Relaxed crystal structures

Cu3ZnO4 (Fm-3m), relaxed in r2SCAN:
{"group": "Fm-3m", "cell": {"a": 9.026}, "sites": [["Cu", "24d", 0, 0.25, 0.25], ["Zn", "4a", 0, 0, 0], ["Zn", "4b", 0.5, 0.5, 0.5], ["O", "32f", 0.1416, 0.1416, 0.1416]]}

Cu3ZnO4 (P2/c), relaxed in r2SCAN:
{"group": "P2/c", "cell": {"a": 4.608, "b": 7.106, "c": 6.468, "beta": 127.37}, "sites": [["Zn", "2a", 0, 0, 0], ["Cu", "2c", 0, 0.5, 0], ["Cu", "4g", 0.4951, 0.2569, 0.0001], ["O", "2f", 0.5, 0.1064, 0.25], ["O", "2f", 0.5, 0.5946, 0.25], ["O", "2e", 0, 0.3457, 0.25], ["O", "2e", 0, 0.8341, 0.25]]}

Cu3ZnO4 (P-1), relaxed in r2SCAN:
{"group": "P-1", "cell": {"a": 2.949, "b": 5.811, "c": 21.202, "alpha": 83.46, "beta": 79.83, "gamma": 92.23}, "sites": [["Cu", "2i", 0.4519, 0.0919, 0.0611], ["Cu", "2i", 0.3562, 0.2779, 0.1828], ["Cu", "2i", 0.2437, 0.4588, 0.3062], ["Cu", "2i", -0.0474, 0.5923, 0.0609], ["Cu", "2i", -0.1452, 0.7759, 0.183], ["Cu", "2i", 0.76, 0.9635, 0.3017], ["Zn", "2i", 0.0927, 0.6646, 0.4249], ["Zn", "2i", 0.5701, 0.1614, 0.4419], ["O", "2i", 0.3977, 0.3916, 0.0923], ["O", "2i", 0.5076, 0.7929, 0.0295], ["O", "2i", 0.2994, 0.5755, 0.2144], ["O", "2i", 0.4094, 0.9772, 0.1518], ["O", "2i", 0.2072, 0.7636, 0.331], ["O", "2i", 0.3131, 0.1673, 0.2738], ["O", "2i", 0.1358, 0.344, 0.4018], ["O", "2i", 0.5568, 0.8181, 0.4625]]}

Cu3ZnO4 (P-43n), relaxed in r2SCAN:
{"group": "P-43n", "cell": {"a": 5.441}, "sites": [["Zn", "2a", 0, 0, 0], ["Cu", "6d", 0.25, 0, 0.5], ["O", "8e", 0.2112, 0.2112, 0.2112]]}

Cu3ZnO4 (Pm), relaxed in r2SCAN:
{"group": "Pm", "cell": {"a": 9.513, "b": 3.912, "c": 6.586, "beta": 87.59}, "sites": [["Cu", "1a", 0.25, 0, 0.195], ["Zn", "1a", 0.2456, 0, 0.68], ["Zn", "1b", 0.751, 0.5, 0.3474], ["Zn", "1b", 0.7424, 0.5, 0.8488], ["O", "1b", 0.2599, 0.5, 0.2483], ["O", "1b", 0.2514, 0.5, 0.7521], ["O", "1a", 0.742, 0, 0.2688], ["O", "1a", 0.7507, 0, 0.7684], ["Cu", "1b", 0.0889, 0.5, 0.4099], ["Cu", "1b", 0.0803, 0.5, 0.9157], ["Cu", "1b", 0.4171, 0.5, 0.4286], ["Cu", "1b", 0.4064, 0.5, 0.9304], ["Cu", "1a", 0.9044, 0, 0.0856], ["Cu", "1a", 0.9177, 0, 0.5936], ["Cu", "1a", 0.5758, 0, 0.1113], ["Cu", "1a", 0.587, 0, 0.6081], ["O", "1a", 0.1013, 0, 0.4349], ["O", "1a", 0.0767, 0, 0.9198], ["O", "1a", 0.4136, 0, 0.4692], ["O", "1a", 0.3978, 0, 0.974], ["O", "1b", 0.8991, 0.5, 0.0621], ["O", "1b", 0.9097, 0.5, 0.5547], ["O", "1b", 0.5821, 0.5, 0.0718], ["O", "1b", 0.5918, 0.5, 0.576]]}

Cu3ZnO4 (P42/mmc), relaxed in r2SCAN:
{"group": "P4_2/mmc", "cell": {"a": 2.947, "c": 20.332}, "sites": [["Cu", "2a", 0, 0, 0], ["Cu", "4h", 0.5, 0.5, 0.125], ["Zn", "2e", 0, 0, 0.25], ["O", "4i", 0, 0.5, 0.0624], ["O", "4i", 0, 0.5, 0.1877]]}

Cu3ZnO4 (Cm), relaxed in r2SCAN:
{"group": "Cm", "cell": {"a": 107.261, "b": 2.949, "c": 5.567, "beta": 91.47}, "sites": [["Cu", "2a", 0, 0, 0], ["Cu", "2a", 0.0236, 0, 0.7922], ["Cu", "2a", 0.0481, 0, 0.588], ["Cu", "2a", 0.0726, 0, 0.3827], ["Cu", "2a", 0.097, 0, 0.1776], ["Cu", "2a", 0.1215, 0, 0.9724], ["Cu", "2a", 0.1459, 0, 0.7672], ["Cu", "2a", 0.1704, 0, 0.562], ["Cu", "2a", 0.1949, 0, 0.3568], ["Cu", "2a", 0.2193, 0, 0.1517], ["Cu", "2a", 0.2438, 0, 0.9465], ["Cu", "2a", 0.2683, 0, 0.7414], ["Cu", "2a", 0.2927, 0, 0.5361], ["Cu", "2a", 0.3172, 0, 0.3319], ["Cu", "2a", 0.3408, 0, 0.1242], ["Cu", "2a", 0.4987, 0, 0.4942], ["Cu", "2a", 0.5237, 0, 0.2956], ["Cu", "2a", 0.5481, 0, 0.0876], ["Cu", "2a", 0.5726, 0, 0.8828], ["Cu", "2a", 0.597, 0, 0.6775], ["Cu", "2a", 0.6215, 0, 0.4724], ["Cu", "2a", 0.6459, 0, 0.2672], ["Cu", "2a", 0.6704, 0, 0.062], ["Cu", "2a", 0.6949, 0, 0.8568], ["Cu", "2a", 0.7193, 0, 0.6517], ["Cu", "2a", 0.7438, 0, 0.4465], ["Cu", "2a", 0.7683, 0, 0.2412], ["Cu", "2a", 0.7927, 0, 0.0364], ["Cu", "2a", 0.8171, 0, 0.8285], ["Cu", "2a", 0.8421, 0, 0.6298], ["Zn", "2a", 0.3702, 0, 0.8778], ["Zn", "2a", 0.3902, 0, 0.3881], ["Zn", "2a", 0.4247, 0, 0.7251], ["Zn", "2a", 0.4434, 0, 0.234], ["Zn", "2a", 0.4757, 0, 0.7384], ["Zn", "2a", 0.8652, 0, 0.3861], ["Zn", "2a", 0.8971, 0, 0.8851], ["Zn", "2a", 0.9172, 0, 0.2231], ["Zn", "2a", 0.9508, 0, 0.7358], ["Zn", "2a", 0.9705, 0, 0.2482], ["O", "2a", 0.3734, 0, 0.2275], ["O", "2a", 0.3876, 0, 0.7379], ["O", "2a", 0.4264, 0, 0.3725], ["O", "2a", 0.4415, 0, 0.8796], ["O", "2a", 0.48, 0, 0.3951], ["O", "2a", 0.4933, 0, 0.8138], ["O", "2a", 0.5064, 0, 0.1924], ["O", "2a", 0.5164, 0, 0.6056], ["O", "2a", 0.5308, 0, 0.9804], ["O", "2a", 0.541, 0, 0.401], ["O", "2a", 0.5553, 0, 0.775], ["O", "2a", 0.5654, 0, 0.1958], ["O", "2a", 0.5797, 0, 0.5697], ["O", "2a", 0.5899, 0, 0.9906], ["O", "2a", 0.6042, 0, 0.3645], ["O", "2a", 0.6143, 0, 0.7854], ["O", "2a", 0.6287, 0, 0.1593], ["O", "2a", 0.6388, 0, 0.5803], ["O", "2a", 0.6531, 0, 0.9541], ["O", "2a", 0.6632, 0, 0.3751], ["O", "2a", 0.6776, 0, 0.749], ["O", "2a", 0.6877, 0, 0.1699], ["O", "2a", 0.7021, 0, 0.5438], ["O", "2a", 0.7122, 0, 0.9647], ["O", "2a", 0.7265, 0, 0.3386], ["O", "2a", 0.7366, 0, 0.7595], ["O", "2a", 0.751, 0, 0.1334], ["O", "2a", 0.7611, 0, 0.5544], ["O", "2a", 0.7754, 0, 0.9283], ["O", "2a", 0.7855, 0, 0.349], ["O", "2a", 0.7998, 0, 0.723], ["O", "2a", 0.8101, 0, 0.1437], ["O", "2a", 0.8244, 0, 0.5184], ["O", "2a", 0.8344, 0, 0.9318], ["O", "2a", 0.8475, 0, 0.3103], ["O", "2a", 0.8608, 0, 0.7292], ["O", "2a", 0.899, 0, 0.2447], ["O", "2a", 0.9154, 0, 0.8633], ["O", "2a", 0.9531, 0, 0.3839], ["O", "2a", 0.9674, 0, 0.8969]]}

Cu3ZnO4 (P-1), relaxed in r2SCAN:
{"group": "P-1", "cell": {"a": 2.974, "b": 2.867, "c": 10.207, "alpha": 95.53, "beta": 89.36, "gamma": 110.9}, "sites": [["Cu", "1a", 0, 0, 0], ["Cu", "2i", 0.4617, 0.6582, 0.2511], ["Zn", "1g", 0, 0.5, 0.5], ["O", "2i", 0.3975, 0.1823, 0.3819], ["O", "2i", 0.4632, 0.8596, 0.8762]]}

Cu3ZnO4 (C222), relaxed in r2SCAN:
{"group": "C222", "cell": {"a": 4.121, "b": 4.21, "c": 20.339}, "sites": [["Cu", "4k", 0.25, 0.25, 0.1875], ["Cu", "4k", 0.25, 0.25, 0.6875], ["Cu", "4k", 0.25, 0.25, 0.9375], ["Zn", "4k", 0.25, 0.25, 0.4375], ["O", "2a", 0, 0, 0], ["O", "2c", 0.5, 0, 0.5], ["O", "4i", 0, 0, 0.125], ["O", "4i", 0, 0, 0.2499], ["O", "4i", 0, 0, 0.3752]]}

Cu3ZnO4 (P-4m2), relaxed in r2SCAN:
{"group": "P-4m2", "cell": {"a": 2.945, "c": 101.709}, "sites": [["Cu", "2g", 0, 0.5, 0.0125], ["Cu", "2g", 0, 0.5, 0.9625], ["Cu", "2g", 0, 0.5, 0.0625], ["Cu", "2g", 0, 0.5, 0.9125], ["Cu", "2g", 0, 0.5, 0.1125], ["Cu", "2g", 0, 0.5, 0.8625], ["Cu", "2g", 0, 0.5, 0.1625], ["Cu", "2g", 0, 0.5, 0.8125], ["Cu", "2g", 0, 0.5, 0.2125], ["Cu", "2g", 0, 0.5, 0.7625], ["Cu", "2g", 0, 0.5, 0.2625], ["Cu", "2g", 0, 0.5, 0.7125], ["Cu", "2g", 0, 0.5, 0.3125], ["Cu", "2g", 0, 0.5, 0.6625], ["Cu", "2g", 0, 0.5, 0.3625], ["Zn", "2g", 0, 0.5, 0.6125], ["Zn", "2g", 0, 0.5, 0.4125], ["Zn", "2g", 0, 0.5, 0.5625], ["Zn", "2g", 0, 0.5, 0.4625], ["Zn", "2g", 0, 0.5, 0.5125], ["O", "1a", 0, 0, 0], ["O", "2e", 0, 0, 0.025], ["O", "2e", 0, 0, 0.05], ["O", "2e", 0, 0, 0.075], ["O", "2e", 0, 0, 0.1], ["O", "2e", 0, 0, 0.125], ["O", "2e", 0, 0, 0.15], ["O", "2e", 0, 0, 0.175], ["O", "2e", 0, 0, 0.2], ["O", "2e", 0, 0, 0.225], ["O", "2e", 0, 0, 0.25], ["O", "2e", 0, 0, 0.275], ["O", "2e", 0, 0, 0.3], ["O", "2e", 0, 0, 0.325], ["O", "2e", 0, 0, 0.35], ["O", "2e", 0, 0, 0.3751], ["O", "2f", 0.5, 0.5, 0.4], ["O", "2e", 0, 0, 0.425], ["O", "2f", 0.5, 0.5, 0.45], ["O", "2e", 0, 0, 0.475], ["O", "1c", 0.5, 0.5, 0.5]]}

Cu3ZnO4 (P-1), relaxed in r2SCAN:
{"group": "P-1", "cell": {"a": 5.174, "b": 3.439, "c": 48.068, "alpha": 89.81, "beta": 85.64, "gamma": 88.48}, "sites": [["Cu", "1a", 0, 0, 0], ["Cu", "1e", 0.5, 0.5, 0], ["Cu", "2i", 0.9639, 0.4993, 0.0482], ["Cu", "2i", 0.4639, -0.0007, 0.0482], ["Cu", "2i", 0.9267, -0.0014, 0.0965], ["Cu", "2i", 0.4268, 0.4987, 0.0965], ["Cu", "2i", 0.887, 0.4982, 0.1447], ["Cu", "2i", 0.387, -0.0019, 0.1447], ["Cu", "2i", 0.8421, -0.0025, 0.193], ["Cu", "2i", 0.3421, 0.4985, 0.193], ["Cu", "2i", 0.7858, 0.4972, 0.241], ["Cu", "2i", 0.2863, 0.0009, 0.2412], ["Cu", "2i", 0.7052, -0.0044, 0.2892], ["Cu", "2i", 0.2033, 0.503, 0.2889], ["Cu", "2i", 0.5878, 0.4815, 0.3372], ["Cu", "2i", 1.1136, 0.026, 0.3357], ["Zn", "2i", 0.9186, 0.6053, 0.3752], ["Zn", "2i", 0.377, 0.4688, 0.4026], ["Zn", "2i", 0.8581, 0.0275, 0.4272], ["Zn", "2i", 0.3258, 0.9919, 0.4608], ["Zn", "2i", 0.8043, 0.5072, 0.4816], ["O", "2i", 0.2316, 0.7474, 0.0247], ["O", "2i", 0.7324, 0.7519, 0.0235], ["O", "2i", 0.1951, 0.2455, 0.073], ["O", "2i", 0.6959, 0.2523, 0.0718], ["O", "2i", 0.1569, 0.7422, 0.1212], ["O", "2i", 0.6575, 0.7545, 0.12], ["O", "2i", 1.115, 0.2363, 0.1695], ["O", "2i", 0.6154, 0.2598, 0.1682], ["O", "2i", 1.0661, 0.7259, 0.2177], ["O", "2i", 0.5658, 0.7708, 0.2165], ["O", "2i", 0.9965, 0.1983, 0.2656], ["O", "2i", 0.4983, 0.2978, 0.2647], ["O", "2i", 0.9049, 0.6738, 0.3132], ["O", "2i", 0.4071, 0.8194, 0.3125], ["O", "2i", 0.7987, 0.1196, 0.3585], ["O", "2i", 0.2791, 0.414, 0.363], ["O", "2i", 0.7426, 0.5318, 0.4117], ["O", "2i", 0.2408, 0.9813, 0.4208], ["O", "2i", 0.7036, 1.0118, 0.4659], ["O", "2i", 0.2004, 0.497, 0.4771]]}

Cu3ZnO4 (Cm), relaxed in r2SCAN:
{"group": "Im", "cell": {"a": 106.7, "b": 2.948, "c": 5.635, "beta": 90.97}, "sites": [["Cu", "2a", 0, 0, 0], ["Cu", "2a", 0.0244, 0, 0.2291], ["Cu", "2a", 0.0488, 0, 0.4582], ["Cu", "2a", 0.0732, 0, 0.6873], ["Cu", "2a", 0.0977, 0, 0.9166], ["Cu", "2a", 0.1221, 0, 0.1456], ["Cu", "2a", 0.1464, 0, 0.3772], ["Cu", "2a", 0.1713, 0, 0.6025], ["Cu", "2a", 0.9756, 0, 0.7709], ["Cu", "2a", 0.9512, 0, 0.5418], ["Cu", "2a", 0.9268, 0, 0.3127], ["Cu", "2a", 0.9023, 0, 0.0834], ["Cu", "2a", 0.8779, 0, 0.8544], ["Cu", "2a", 0.8536, 0, 0.6228], ["Cu", "2a", 0.8287, 0, 0.3974], ["Cu", "2a", 0.5, 0, 0], ["Cu", "2a", 0.5244, 0, 0.2291], ["Cu", "2a", 0.5488, 0, 0.4582], ["Cu", "2a", 0.5732, 0, 0.6873], ["Cu", "2a", 0.5977, 0, 0.9165], ["Cu", "2a", 0.622, 0, 0.1458], ["Cu", "2a", 0.6465, 0, 0.3744], ["Cu", "2a", 0.6701, 0, 0.6053], ["Cu", "2a", 0.4756, 0, 0.7709], ["Cu", "2a", 0.4512, 0, 0.5418], ["Cu", "2a", 0.4268, 0, 0.3127], ["Cu", "2a", 0.4023, 0, 0.0835], ["Cu", "2a", 0.378, 0, 0.8542], ["Cu", "2a", 0.3535, 0, 0.6256], ["Cu", "2a", 0.3298, 0, 0.3949], ["Zn", "2a", 0.1946, 0, 0.8619], ["Zn", "2a", 0.6989, 0, 0.8771], ["Zn", "2a", 0.7203, 0, 0.5844], ["Zn", "2a", 0.2269, 0, 0.583], ["Zn", "2a", 0.246, 0, 0.0898], ["Zn", "2a", 0.753, 0, 0.0921], ["Zn", "2a", 0.7736, 0, 0.4171], ["Zn", "2a", 0.2796, 0, 0.4113], ["Zn", "2a", 0.3014, 0, 0.1267], ["Zn", "2a", 0.8054, 0, 0.1391], ["O", "2a", 0.007, 0, 0.3175], ["O", "2a", 0.0314, 0, 0.5466], ["O", "2a", 0.0558, 0, 0.7757], ["O", "2a", 0.0802, 0, 0.0048], ["O", "2a", 0.1046, 0, 0.234], ["O", "2a", 0.129, 0, 0.4633], ["O", "2a", 0.1535, 0, 0.6923], ["O", "2a", 0.1766, 0, 0.9233], ["O", "2a", 0.993, 0, 0.6825], ["O", "2a", 0.9686, 0, 0.4534], ["O", "2a", 0.9442, 0, 0.2243], ["O", "2a", 0.9198, 0, 0.9952], ["O", "2a", 0.8954, 0, 0.766], ["O", "2a", 0.871, 0, 0.5367], ["O", "2a", 0.8465, 0, 0.3077], ["O", "2a", 0.8233, 0, 0.0768], ["O", "2a", 0.0174, 0, 0.9116], ["O", "2a", 0.0418, 0, 0.1407], ["O", "2a", 0.0663, 0, 0.3698], ["O", "2a", 0.0907, 0, 0.599], ["O", "2a", 0.1151, 0, 0.8284], ["O", "2a", 0.1395, 0, 0.0581], ["O", "2a", 0.1639, 0, 0.2939], ["O", "2a", 0.9826, 0, 0.0884], ["O", "2a", 0.9582, 0, 0.8593], ["O", "2a", 0.9337, 0, 0.6302], ["O", "2a", 0.9093, 0, 0.401], ["O", "2a", 0.8849, 0, 0.1716], ["O", "2a", 0.8605, 0, 0.942], ["O", "2a", 0.8361, 0, 0.7063], ["O", "2a", 0.19, 0, 0.5221], ["O", "2a", 0.7021, 0, 0.5312], ["O", "2a", 0.7177, 0, 0.9344], ["O", "2a", 0.229, 0, 0.9325], ["O", "2a", 0.2441, 0, 0.4384], ["O", "2a", 0.755, 0, 0.4456], ["O", "2a", 0.7714, 0, 0.0648], ["O", "2a", 0.2825, 0, 0.0653], ["O", "2a", 0.2978, 0, 0.4698], ["O", "2a", 0.81, 0, 0.4785]]}

Cu3ZnO4 (P42/mmc), relaxed in r2SCAN+rVV10:
{"group": "P4_2/mmc", "cell": {"a": 2.932, "c": 20.32}, "sites": [["Cu", "2a", 0, 0, 0], ["Cu", "4h", 0.5, 0.5, 0.1249], ["Zn", "2e", 0, 0, 0.25], ["O", "4i", 0, 0.5, 0.0624], ["O", "4i", 0, 0.5, 0.1876]]}

Cu3ZnO4 (P-43n), relaxed in r2SCAN+rVV10:
{"group": "P-43n", "cell": {"a": 5.423}, "sites": [["Zn", "2a", 0, 0, 0], ["Cu", "6d", 0.25, 0, 0.5], ["O", "8e", 0.2114, 0.2114, 0.2114]]}

Cu3ZnO4 (P-4m2), relaxed in r2SCAN:
{"group": "P-4m2", "cell": {"a": 2.945, "c": 40.681}, "sites": [["Cu", "2g", 0, 0.5, 0.0312], ["Cu", "2g", 0, 0.5, 0.1563], ["Cu", "2g", 0, 0.5, 0.2813], ["Cu", "2g", 0, 0.5, 0.6562], ["Cu", "2g", 0, 0.5, 0.7812], ["Cu", "2g", 0, 0.5, 0.9062], ["Zn", "2g", 0, 0.5, 0.4063], ["Zn", "2g", 0, 0.5, 0.5312], ["O", "1a", 0, 0, 0], ["O", "1d", 0, 0, 0.5], ["O", "2e", 0, 0, 0.0625], ["O", "2e", 0, 0, 0.125], ["O", "2e", 0, 0, 0.1875], ["O", "2e", 0, 0, 0.25], ["O", "2e", 0, 0, 0.3125], ["O", "2e", 0, 0, 0.3751], ["O", "2f", 0.5, 0.5, 0.4375]]}
